Relaxed structures from a DFT study of Ru(EtCp)2 adsorbed on Ru(0001) precovered with 1.3 (EtCp) per nm²

They can include metastable forms and reference structures, such as a clean host or a free molecule. Learned potentials proposed many of the starting structures, and made any amorphous part.

A slab (C28H36Ru101), relaxed in rev-vdW-DF2 with the first 50 atoms held:
165
Lattice="13.5531 0 0 -6.7765 11.7373 0 0 0 30" pbc="T T F"
Ru 0 1.565 6
Ru 2.711 1.565 6
Ru 5.421 1.565 6
Ru 8.132 1.565 6
Ru 10.842 1.565 6
Ru -1.355 3.912 6
Ru 1.355 3.912 6
Ru 4.066 3.912 6
Ru 6.777 3.912 6
Ru 9.487 3.912 6
Ru -2.711 6.26 6
Ru 0 6.26 6
Ru 2.711 6.26 6
Ru 5.421 6.26 6
Ru 8.132 6.26 6
Ru -4.066 8.607 6
Ru -1.355 8.607 6
Ru 1.355 8.607 6
Ru 4.066 8.607 6
Ru 6.776 8.607 6
Ru -5.421 10.955 6
Ru -2.711 10.955 6
Ru 0 10.955 6
Ru 2.711 10.955 6
Ru 5.421 10.955 6
Ru 1.355 0.782 8.138
Ru 4.066 0.782 8.138
Ru 6.777 0.782 8.138
Ru 9.487 0.782 8.138
Ru 12.198 0.782 8.138
Ru 0 3.13 8.138
Ru 2.711 3.13 8.138
Ru 5.421 3.13 8.138
Ru 8.132 3.13 8.138
Ru 10.843 3.13 8.138
Ru -1.355 5.477 8.138
Ru 1.355 5.477 8.138
Ru 4.066 5.477 8.138
Ru 6.777 5.477 8.138
Ru 9.487 5.477 8.138
Ru -2.711 7.825 8.138
Ru 0 7.825 8.138
Ru 2.711 7.825 8.138
Ru 5.421 7.825 8.138
Ru 8.132 7.825 8.138
Ru -4.066 10.172 8.138
Ru -1.355 10.172 8.138
Ru 1.355 10.172 8.138
Ru 4.066 10.172 8.138
Ru 6.777 10.172 8.138
Ru -0.004 1.56 10.27
Ru 2.713 1.566 10.28
Ru 5.425 1.563 10.275
Ru 8.129 1.572 10.288
Ru 10.84 1.564 10.27
Ru -1.357 3.915 10.273
Ru 1.358 3.913 10.279
Ru 4.062 3.908 10.266
Ru 6.771 3.911 10.277
Ru 9.485 3.919 10.283
Ru -2.712 6.266 10.276
Ru -0.001 6.261 10.275
Ru 2.707 6.266 10.273
Ru 5.422 6.261 10.281
Ru 8.139 6.261 10.282
Ru -4.065 8.598 10.265
Ru -1.359 8.603 10.261
Ru 1.366 8.611 10.26
Ru 4.07 8.611 10.278
Ru 6.781 8.611 10.276
Ru -5.42 10.952 10.271
Ru -2.706 10.951 10.281
Ru 0.006 10.957 10.272
Ru 2.708 10.96 10.274
Ru 5.423 10.952 10.254
Ru 1.41 0.79 12.332
Ru 4.044 0.778 12.329
Ru 6.795 0.786 12.333
Ru 9.434 0.799 12.343
Ru 12.198 0.813 12.347
Ru 2.665 3.108 12.326
Ru 8.17 3.119 12.332
Ru 0.014 3.155 12.33
Ru 10.826 3.162 12.337
Ru -1.36 5.429 12.33
Ru 1.362 5.461 12.33
Ru 9.502 5.468 12.335
Ru 2.729 7.806 12.326
Ru 5.424 7.821 12.314
Ru 8.14 7.824 12.329
Ru -4.085 10.174 12.32
Ru 1.376 10.18 12.337
Ru 5.409 3.098 12.37
Ru 4.04 5.484 12.371
Ru 6.802 5.482 12.361
Ru 0.02 7.805 12.358
Ru -1.37 10.188 12.358
Ru 4.061 10.152 12.388
Ru 6.781 10.162 12.425
Ru -2.71 7.824 12.484
C 5.182 4.712 14.281
H 4.206 5.316 14.313
C -0.2 9.21 14.403
C 4.262 11.522 14.433
C 12.258 0.597 14.477
C -0.342 7.769 14.48
C -1.514 9.829 14.481
C 6.07 10.024 14.541
C 4.593 10.117 14.514
C 6.591 11.365 14.484
C -1.788 7.493 14.581
C -2.506 8.734 14.625
H 10.066 0.189 14.74
C 6.457 5.316 14.728
H 6.666 6.385 14.744
H 8.551 7.363 14.74
H 0.722 9.738 14.684
H 4.368 2.634 14.795
C 5.224 3.308 14.754
H -5.965 11.644 14.838
H 0.407 7.129 14.948
H -4.351 9.796 14.943
H 7.114 1.105 14.954
H -0.327 2.44 15.005
H 11.464 2.51 15.036
H -2.168 6.555 14.988
H 6.594 9.195 15.015
H 3.951 9.382 15.004
H -1.666 10.785 14.99
C 12.325 1.866 15.296
C 6.495 3.07 15.408
C 7.243 4.29 15.373
C -3.757 8.997 15.433
H 2.094 4.034 15.57
H 8.258 4.428 15.739
C 8.915 7.787 15.699
H 0.596 4.936 15.829
C 6.953 1.722 15.871
H 9.075 2.139 16.09
H 2.531 6.492 16.052
H 9.467 6.985 16.214
C 1.518 4.596 16.324
H 8.047 8.053 16.322
H 6.136 1.232 16.427
H -3.424 9.426 16.401
Ru 5.403 4.628 16.515
C 8.24 1.74 16.688
C 12.344 1.594 16.808
C 2.317 5.778 16.869
H 8.513 0.723 17.007
H -0.327 0.999 17.091
H 11.447 1.037 17.121
H 1.228 3.9 17.126
H -1.179 2.537 17.375
C 3.612 5.401 17.53
H 4.774 7.326 17.461
H 8.137 2.365 17.589
H 1.701 6.333 17.601
C 4.725 6.281 17.766
H 3.35 3.225 18.061
C 3.971 4.118 18.078
C 5.754 5.556 18.45
C 5.286 4.212 18.642
H 6.714 5.953 18.771
H 5.827 3.408 19.135

A slab (C28H36Ru101), relaxed in rev-vdW-DF2 with the first 50 atoms held:
165
Lattice="13.5531 0 0 -6.7765 11.7373 0 0 0 30" pbc="T T F"
Ru 0 1.565 6
Ru 2.711 1.565 6
Ru 5.421 1.565 6
Ru 8.132 1.565 6
Ru 10.842 1.565 6
Ru -1.355 3.912 6
Ru 1.355 3.912 6
Ru 4.066 3.912 6
Ru 6.777 3.912 6
Ru 9.487 3.912 6
Ru -2.711 6.26 6
Ru 0 6.26 6
Ru 2.711 6.26 6
Ru 5.421 6.26 6
Ru 8.132 6.26 6
Ru -4.066 8.607 6
Ru -1.355 8.607 6
Ru 1.355 8.607 6
Ru 4.066 8.607 6
Ru 6.776 8.607 6
Ru -5.421 10.955 6
Ru -2.711 10.955 6
Ru 0 10.955 6
Ru 2.711 10.955 6
Ru 5.421 10.955 6
Ru 1.355 0.782 8.138
Ru 4.066 0.782 8.138
Ru 6.777 0.782 8.138
Ru 9.487 0.782 8.138
Ru 12.198 0.782 8.138
Ru 0 3.13 8.138
Ru 2.711 3.13 8.138
Ru 5.421 3.13 8.138
Ru 8.132 3.13 8.138
Ru 10.843 3.13 8.138
Ru -1.355 5.477 8.138
Ru 1.355 5.477 8.138
Ru 4.066 5.477 8.138
Ru 6.777 5.477 8.138
Ru 9.487 5.477 8.138
Ru -2.711 7.825 8.138
Ru 0 7.825 8.138
Ru 2.711 7.825 8.138
Ru 5.421 7.825 8.138
Ru 8.132 7.825 8.138
Ru -4.066 10.172 8.138
Ru -1.355 10.172 8.138
Ru 1.355 10.172 8.138
Ru 4.066 10.172 8.138
Ru 6.777 10.172 8.138
Ru -0.002 1.566 10.269
Ru 2.704 1.567 10.261
Ru 5.423 1.566 10.297
Ru 8.132 1.565 10.268
Ru 10.836 1.565 10.285
Ru -1.359 3.912 10.278
Ru 1.354 3.906 10.279
Ru 4.061 3.906 10.278
Ru 6.774 3.914 10.274
Ru 9.484 3.913 10.271
Ru -2.711 6.254 10.273
Ru 0.003 6.253 10.271
Ru 2.706 6.256 10.279
Ru 5.421 6.264 10.268
Ru 8.134 6.254 10.293
Ru -4.068 8.6 10.274
Ru -1.35 8.604 10.261
Ru 1.358 8.61 10.259
Ru 4.063 8.604 10.266
Ru 6.778 8.601 10.264
Ru -5.421 10.957 10.264
Ru -2.718 10.955 10.283
Ru 0.003 10.958 10.272
Ru 2.703 10.957 10.27
Ru 5.424 10.959 10.287
Ru 4.086 0.779 12.32
Ru 6.787 0.777 12.334
Ru 9.485 0.798 12.338
Ru 12.154 0.811 12.332
Ru 2.666 3.136 12.324
Ru 8.168 3.111 12.328
Ru 10.837 3.134 12.342
Ru -0.002 3.158 12.335
Ru -1.38 5.449 12.335
Ru 1.348 5.422 12.343
Ru 9.521 5.485 12.341
Ru -2.706 7.797 12.324
Ru 5.421 7.85 12.317
Ru 8.155 7.796 12.332
Ru -1.36 10.203 12.315
Ru 4.076 10.189 12.318
Ru 1.36 0.788 12.449
Ru 5.416 3.104 12.364
Ru 4.071 5.468 12.356
Ru 6.796 5.489 12.361
Ru -0.024 7.819 12.365
Ru 2.73 7.837 12.362
Ru -4.055 10.163 12.399
Ru 1.355 10.178 12.445
Ru 6.763 10.17 12.357
C 5.25 4.722 14.353
H 4.29 5.324 14.363
C 1.325 7.341 14.409
C 0.102 8.131 14.496
C 2.494 8.204 14.483
C 0.549 9.545 14.523
C 1.986 9.591 14.546
C -5.137 9.758 14.466
C 7.123 10.448 14.469
C -4.076 10.733 14.529
C 0.636 0.159 14.565
C 2.062 0.328 14.57
H 12.22 1.042 14.744
H 1.345 6.282 14.697
H 7.08 1.038 14.806
H 4.428 2.642 14.812
C 5.291 3.304 14.76
C 6.548 5.296 14.757
H 6.791 6.359 14.774
H -5.018 8.719 14.786
H -0.083 10.337 14.931
H 2.549 1.2 15.012
H 3.411 7.901 14.995
H -1.992 8.195 14.995
H 6.27 10.019 15.003
H 2.561 10.41 14.98
H -3.102 10.537 14.98
H 0.006 2.145 15.084
H -1.261 6.597 15.113
C -0.331 1.105 15.23
C 6.59 3.02 15.34
C 7.353 4.233 15.312
C -1.075 7.665 15.324
H 2.356 4.026 15.603
H 8.388 4.343 15.627
C 7.046 1.651 15.74
H 9.197 1.946 15.696
H 0.769 4.365 16.323
H 6.277 1.183 16.379
C 8.42 1.607 16.4
C 1.823 4.148 16.56
Ru 5.591 4.526 16.578
H 8.669 0.58 16.704
C 13.054 0.806 16.728
H 2.387 6.223 16.846
C -0.861 7.877 16.83
H 5.867 11.535 16.891
H 1.849 3.183 17.09
H -0.713 8.943 17.067
H 0.47 0.864 17.248
H 12.369 1.532 17.192
H 0.029 7.331 17.182
H 8.459 2.247 17.296
C 2.434 5.27 17.401
H -1.729 7.519 17.403
H 4.734 7.103 17.709
C 3.852 5.041 17.834
C 4.862 6.054 17.968
H 3.936 2.837 18.309
C 4.436 3.803 18.279
H 1.819 5.418 18.309
C 6.054 5.455 18.489
C 5.789 4.056 18.681
H 6.989 5.966 18.706
H 6.489 3.319 19.068

A slab (C28H36Ru101), relaxed in rev-vdW-DF2 with the first 50 atoms held:
165
Lattice="13.5531 0 0 -6.7765 11.7373 0 0 0 30" pbc="T T F"
Ru 0 1.565 6
Ru 2.711 1.565 6
Ru 5.421 1.565 6
Ru 8.132 1.565 6
Ru 10.842 1.565 6
Ru -1.355 3.912 6
Ru 1.355 3.912 6
Ru 4.066 3.912 6
Ru 6.777 3.912 6
Ru 9.487 3.912 6
Ru -2.711 6.26 6
Ru 0 6.26 6
Ru 2.711 6.26 6
Ru 5.421 6.26 6
Ru 8.132 6.26 6
Ru -4.066 8.607 6
Ru -1.355 8.607 6
Ru 1.355 8.607 6
Ru 4.066 8.607 6
Ru 6.776 8.607 6
Ru -5.421 10.955 6
Ru -2.711 10.955 6
Ru 0 10.955 6
Ru 2.711 10.955 6
Ru 5.421 10.955 6
Ru 1.355 0.782 8.138
Ru 4.066 0.782 8.138
Ru 6.777 0.782 8.138
Ru 9.487 0.782 8.138
Ru 12.198 0.782 8.138
Ru 0 3.13 8.138
Ru 2.711 3.13 8.138
Ru 5.421 3.13 8.138
Ru 8.132 3.13 8.138
Ru 10.843 3.13 8.138
Ru -1.355 5.477 8.138
Ru 1.355 5.477 8.138
Ru 4.066 5.477 8.138
Ru 6.777 5.477 8.138
Ru 9.487 5.477 8.138
Ru -2.711 7.825 8.138
Ru 0 7.825 8.138
Ru 2.711 7.825 8.138
Ru 5.421 7.825 8.138
Ru 8.132 7.825 8.138
Ru -4.066 10.172 8.138
Ru -1.355 10.172 8.138
Ru 1.355 10.172 8.138
Ru 4.066 10.172 8.138
Ru 6.777 10.172 8.138
Ru -0.005 1.56 10.275
Ru 2.716 1.565 10.277
Ru 5.423 1.558 10.275
Ru 8.126 1.569 10.288
Ru 10.837 1.569 10.264
Ru -1.357 3.909 10.275
Ru 1.36 3.913 10.277
Ru 4.063 3.91 10.264
Ru 6.775 3.914 10.278
Ru 9.485 3.915 10.281
Ru -2.707 6.254 10.273
Ru 0.002 6.25 10.268
Ru 2.704 6.263 10.271
Ru 5.424 6.263 10.283
Ru 8.134 6.259 10.278
Ru -4.065 8.606 10.268
Ru -1.352 8.609 10.256
Ru 1.352 8.604 10.27
Ru 4.071 8.608 10.275
Ru 6.78 8.608 10.268
Ru -5.429 10.947 10.279
Ru -2.709 10.96 10.271
Ru -0.007 10.954 10.278
Ru 2.706 10.96 10.277
Ru 5.427 10.957 10.259
Ru 1.403 0.797 12.322
Ru 4.056 0.778 12.332
Ru 6.791 0.774 12.335
Ru 9.44 0.81 12.344
Ru 2.667 3.113 12.324
Ru 8.172 3.115 12.333
Ru 0.01 3.152 12.334
Ru 10.835 3.164 12.34
Ru -1.343 5.418 12.346
Ru 1.374 5.458 12.336
Ru 9.491 5.457 12.329
Ru 2.711 7.807 12.322
Ru 5.433 7.829 12.318
Ru 8.138 7.834 12.323
Ru -4.081 10.197 12.319
Ru 1.358 10.188 12.32
Ru 12.214 0.803 12.368
Ru 5.418 3.102 12.362
Ru 4.048 5.49 12.369
Ru 6.806 5.487 12.37
Ru -2.729 7.817 12.353
Ru 0.026 7.821 12.376
Ru -1.36 10.177 12.443
Ru 4.053 10.155 12.351
Ru 6.78 10.173 12.474
C 5.226 4.766 14.234
H 4.241 5.376 14.278
C -1.28 7.323 14.424
C 4.31 11.609 14.425
C 12.425 0.424 14.494
C -2.547 8.053 14.484
C -0.165 8.243 14.503
C -2.169 9.486 14.518
C 4.382 10.159 14.482
C -0.738 9.604 14.552
C 5.812 9.815 14.557
C 6.594 11.022 14.595
H 10.188 0.438 14.7
H 4.387 2.69 14.732
C 5.246 3.363 14.725
H -1.207 6.269 14.722
C 6.482 5.372 14.753
H 6.712 6.438 14.765
H 8.903 7.996 14.946
H -2.837 10.255 14.91
H 1.675 0.291 15.017
H 7.135 1.179 15.028
H 12.63 1.381 14.982
H 0.776 7.985 14.992
H 6.159 8.871 14.985
H 3.608 9.552 14.959
H -0.211 10.449 14.995
H 9.728 6.44 15.062
H -5.049 10.272 15.208
C -3.71 7.516 15.291
C -5.68 11.159 15.386
C 6.476 3.131 15.453
C 7.22 4.351 15.457
H 2.191 3.2 15.666
H 2.109 5.737 15.727
H 0.541 3.825 15.761
C 6.913 1.785 15.938
H 8.209 4.491 15.888
H 9.015 2.21 16.304
C 1.49 3.749 16.315
H 6.063 1.284 16.434
Ru 5.297 4.699 16.47
C 2.022 5.141 16.655
C 8.143 1.802 16.839
C -3.544 7.72 16.804
C -5.948 11.316 16.89
H 0.216 0.47 17.093
H 4.035 7.271 17.056
H -3.474 8.79 17.056
H 8.399 0.784 17.167
H 1.311 3.149 17.221
H -2.629 7.228 17.169
H 1.284 5.671 17.286
H 7.069 10.44 17.288
C 3.344 5.154 17.37
H 9.152 7.298 17.352
H -5.003 11.42 17.446
C 4.215 6.291 17.496
H 7.974 2.418 17.737
C 3.968 4.069 18.081
H 3.57 3.062 18.177
C 5.36 5.917 18.275
C 5.207 4.536 18.633
H 6.188 6.565 18.551
H 5.901 3.949 19.229

A slab (C28H36Ru101), relaxed in rev-vdW-DF2 with the first 50 atoms held:
165
Lattice="13.5531 0 0 -6.7765 11.7373 0 0 0 30" pbc="T T F"
Ru 0 1.565 6
Ru 2.711 1.565 6
Ru 5.421 1.565 6
Ru 8.132 1.565 6
Ru 10.842 1.565 6
Ru -1.355 3.912 6
Ru 1.355 3.912 6
Ru 4.066 3.912 6
Ru 6.777 3.912 6
Ru 9.487 3.912 6
Ru -2.711 6.26 6
Ru 0 6.26 6
Ru 2.711 6.26 6
Ru 5.421 6.26 6
Ru 8.132 6.26 6
Ru -4.066 8.607 6
Ru -1.355 8.607 6
Ru 1.355 8.607 6
Ru 4.066 8.607 6
Ru 6.776 8.607 6
Ru -5.421 10.955 6
Ru -2.711 10.955 6
Ru 0 10.955 6
Ru 2.711 10.955 6
Ru 5.421 10.955 6
Ru 1.355 0.782 8.138
Ru 4.066 0.782 8.138
Ru 6.777 0.782 8.138
Ru 9.487 0.782 8.138
Ru 12.198 0.782 8.138
Ru 0 3.13 8.138
Ru 2.711 3.13 8.138
Ru 5.421 3.13 8.138
Ru 8.132 3.13 8.138
Ru 10.843 3.13 8.138
Ru -1.355 5.477 8.138
Ru 1.355 5.477 8.138
Ru 4.066 5.477 8.138
Ru 6.777 5.477 8.138
Ru 9.487 5.477 8.138
Ru -2.711 7.825 8.138
Ru 0 7.825 8.138
Ru 2.711 7.825 8.138
Ru 5.421 7.825 8.138
Ru 8.132 7.825 8.138
Ru -4.066 10.172 8.138
Ru -1.355 10.172 8.138
Ru 1.355 10.172 8.138
Ru 4.066 10.172 8.138
Ru 6.777 10.172 8.138
Ru -0.006 1.561 10.276
Ru 2.715 1.566 10.278
Ru 5.422 1.56 10.278
Ru 8.126 1.57 10.289
Ru 10.837 1.569 10.264
Ru -1.357 3.909 10.275
Ru 1.359 3.912 10.277
Ru 4.063 3.91 10.267
Ru 6.773 3.913 10.277
Ru 9.484 3.914 10.28
Ru -2.706 6.254 10.272
Ru 0.003 6.25 10.268
Ru 2.705 6.261 10.276
Ru 5.424 6.263 10.283
Ru 8.135 6.259 10.276
Ru -4.065 8.606 10.268
Ru -1.351 8.61 10.256
Ru 1.351 8.603 10.27
Ru 4.071 8.608 10.275
Ru 6.78 8.608 10.266
Ru -5.43 10.948 10.28
Ru -2.71 10.96 10.271
Ru -0.007 10.954 10.279
Ru 2.706 10.96 10.277
Ru 5.427 10.957 10.259
Ru 1.402 0.798 12.323
Ru 4.055 0.781 12.333
Ru 6.79 0.774 12.336
Ru 9.441 0.81 12.343
Ru 2.669 3.114 12.327
Ru 8.17 3.115 12.333
Ru 0.009 3.151 12.334
Ru 10.835 3.163 12.34
Ru -1.345 5.418 12.345
Ru 1.375 5.457 12.337
Ru 9.493 5.457 12.327
Ru 2.711 7.808 12.323
Ru 5.433 7.829 12.318
Ru 8.138 7.836 12.321
Ru -4.081 10.197 12.319
Ru 1.357 10.188 12.32
Ru 4.051 10.156 12.348
Ru 12.214 0.801 12.37
Ru 5.414 3.102 12.366
Ru 4.048 5.495 12.37
Ru 6.807 5.485 12.365
Ru -2.73 7.817 12.352
Ru 0.026 7.823 12.376
Ru -1.361 10.177 12.443
Ru 6.78 10.172 12.472
C 5.254 4.779 14.281
H 4.296 5.41 14.311
C -1.305 7.325 14.418
C 4.317 11.611 14.427
C 12.438 0.406 14.496
C -2.567 8.062 14.483
C -0.183 8.238 14.5
C -2.18 9.492 14.519
C 5.79 9.794 14.549
C 4.366 10.16 14.479
C -0.749 9.601 14.553
C 6.593 10.99 14.593
H 10.203 0.451 14.702
C 6.549 5.352 14.73
H -1.243 6.269 14.714
H 6.806 6.412 14.736
H 4.384 2.727 14.798
C 5.257 3.378 14.764
H 8.88 7.997 14.934
H -2.844 10.265 14.911
H 7.128 1.143 14.969
H 12.66 1.36 14.982
H 0.753 7.974 14.996
H 6.124 8.841 14.969
H 3.585 9.563 14.956
H -0.216 10.443 14.996
H 1.675 0.237 15.05
H 9.713 6.446 15.056
H -5.06 10.215 15.203
C -3.732 7.523 15.285
C 6.519 3.107 15.42
C 7.3 4.305 15.384
C -5.687 11.1 15.396
H 2.146 4.369 15.526
H 0.745 5.434 15.684
H 8.317 4.414 15.755
C 6.945 1.75 15.887
H 2.792 6.796 15.974
H 9.064 2.14 16.185
C 1.597 5.009 16.235
H 6.102 1.264 16.409
Ru 5.465 4.708 16.513
C 8.203 1.744 16.748
C 2.488 6.117 16.793
C -3.576 7.729 16.798
C -5.966 11.223 16.902
H 1.193 4.37 17.035
H -3.507 8.799 17.05
H 0.195 0.371 17.121
H 8.454 0.721 17.064
H -2.664 7.236 17.169
H 9.115 7.308 17.341
H 7.049 10.338 17.275
C 3.724 5.624 17.491
H 1.908 6.737 17.502
H 5.05 7.441 17.474
H -5.026 11.314 17.467
H 8.074 2.361 17.651
C 4.902 6.401 17.765
H 3.259 3.476 17.991
C 3.954 4.311 18.035
C 5.846 5.583 18.468
C 5.256 4.283 18.633
H 6.827 5.892 18.82
H 5.712 3.432 19.134

A slab (C28H36Ru101), relaxed in rev-vdW-DF2 with the first 50 atoms held:
165
Lattice="13.5531 0 0 -6.7765 11.7373 0 0 0 30" pbc="T T F"
Ru 0 1.565 6
Ru 2.711 1.565 6
Ru 5.421 1.565 6
Ru 8.132 1.565 6
Ru 10.842 1.565 6
Ru -1.355 3.912 6
Ru 1.355 3.912 6
Ru 4.066 3.912 6
Ru 6.777 3.912 6
Ru 9.487 3.912 6
Ru -2.711 6.26 6
Ru 0 6.26 6
Ru 2.711 6.26 6
Ru 5.421 6.26 6
Ru 8.132 6.26 6
Ru -4.066 8.607 6
Ru -1.355 8.607 6
Ru 1.355 8.607 6
Ru 4.066 8.607 6
Ru 6.776 8.607 6
Ru -5.421 10.955 6
Ru -2.711 10.955 6
Ru 0 10.955 6
Ru 2.711 10.955 6
Ru 5.421 10.955 6
Ru 1.355 0.782 8.138
Ru 4.066 0.782 8.138
Ru 6.777 0.782 8.138
Ru 9.487 0.782 8.138
Ru 12.198 0.782 8.138
Ru 0 3.13 8.138
Ru 2.711 3.13 8.138
Ru 5.421 3.13 8.138
Ru 8.132 3.13 8.138
Ru 10.843 3.13 8.138
Ru -1.355 5.477 8.138
Ru 1.355 5.477 8.138
Ru 4.066 5.477 8.138
Ru 6.777 5.477 8.138
Ru 9.487 5.477 8.138
Ru -2.711 7.825 8.138
Ru 0 7.825 8.138
Ru 2.711 7.825 8.138
Ru 5.421 7.825 8.138
Ru 8.132 7.825 8.138
Ru -4.066 10.172 8.138
Ru -1.355 10.172 8.138
Ru 1.355 10.172 8.138
Ru 4.066 10.172 8.138
Ru 6.777 10.172 8.138
Ru -0.007 1.562 10.24
Ru 2.71 1.56 10.252
Ru 5.424 1.57 10.269
Ru 8.13 1.577 10.273
Ru 10.838 1.569 10.275
Ru -1.347 3.92 10.285
Ru 1.361 3.912 10.283
Ru 4.066 3.911 10.28
Ru 6.778 3.909 10.272
Ru 9.478 3.912 10.261
Ru -2.7 6.267 10.268
Ru 0.005 6.263 10.292
Ru 2.709 6.26 10.27
Ru 5.42 6.264 10.283
Ru 8.129 6.261 10.27
Ru -4.062 8.605 10.279
Ru -1.354 8.614 10.276
Ru 1.357 8.613 10.273
Ru 4.064 8.609 10.278
Ru 6.773 8.61 10.28
Ru -5.422 10.954 10.263
Ru -2.708 10.959 10.276
Ru 0.003 10.953 10.27
Ru 2.705 10.953 10.285
Ru 5.42 10.953 10.273
Ru 9.485 0.741 12.325
Ru 1.357 0.758 12.346
Ru 4.105 0.771 12.334
Ru 6.767 0.77 12.335
Ru 12.17 0.752 12.328
Ru 5.433 3.127 12.332
Ru -1.335 5.493 12.331
Ru 1.364 5.488 12.325
Ru 4.085 5.496 12.328
Ru 6.735 5.503 12.329
Ru 2.74 7.829 12.333
Ru 5.415 7.833 12.344
Ru -2.733 7.866 12.332
Ru 8.119 7.852 12.33
Ru -4.06 10.149 12.326
Ru 6.767 10.149 12.333
Ru -1.373 10.214 12.327
Ru 1.37 10.201 12.336
Ru 4.077 10.18 12.345
Ru 0.021 3.125 12.398
Ru 2.736 3.138 12.416
Ru 10.825 3.119 12.354
Ru 9.472 5.508 12.352
Ru -0.008 7.825 12.407
Ru 8.129 3.129 12.456
H 0.107 8.704 14.093
C 0.282 1.87 14.429
C 10.598 4.569 14.391
C 1.491 1.033 14.464
C 2.617 1.986 14.461
C 10.39 3.132 14.473
C 0.638 3.271 14.51
C 2.119 3.334 14.53
C 9.315 5.243 14.484
C 8.928 2.928 14.588
C 8.28 4.202 14.63
H 5.705 2.917 14.651
H -2.016 5.062 14.679
H -0.679 1.47 14.767
H 3.609 1.698 14.824
H 6.458 5.352 14.782
H 2.145 6.155 14.762
C -0.296 7.835 14.754
H -2.504 8.35 14.853
H 8.497 2.022 15.016
H 11.089 2.477 14.995
H 0.02 4.013 15.023
H 2.672 4.142 15.009
H 9.204 6.218 14.964
H 2.503 7.835 15.067
H -6.101 10.885 15.097
H -4.337 10.938 15.059
H 0.219 11.515 15.218
C 6.99 4.543 15.334
C -1.63 7.889 15.324
C -5.233 11.529 15.33
H 2.689 10.318 15.351
C 2.035 6.946 15.536
C 6.032 3.394 15.603
C 0.578 7.209 15.73
H 5.131 3.749 16.126
H 6.496 2.599 16.208
C 0.173 11.113 16.233
H 7.278 5.011 16.298
H 9.861 0.837 16.431
H 4.548 11.559 16.426
C 2.69 10.425 16.453
H 3.875 6.429 16.558
C -1.593 7.234 16.594
Ru -0.288 9.009 16.609
C 1.565 0.124 16.83
C 2.805 6.544 16.789
C -0.242 6.823 16.845
H -1.989 11.402 16.786
C 3.529 11.652 16.834
H 3.167 9.517 16.856
C 1.274 10.508 16.939
H 0.656 0.667 17.128
H 2.43 0.756 17.085
C -0.998 11.038 17.053
H 2.443 5.586 17.195
H -2.442 7.077 17.256
H -5.151 10.942 17.433
H 2.704 7.304 17.579
H 0.106 6.305 17.736
H 10.379 0.027 17.927
C 0.761 10.066 18.209
C -0.636 10.387 18.278
H 1.341 9.572 18.986
H -1.299 10.182 19.114
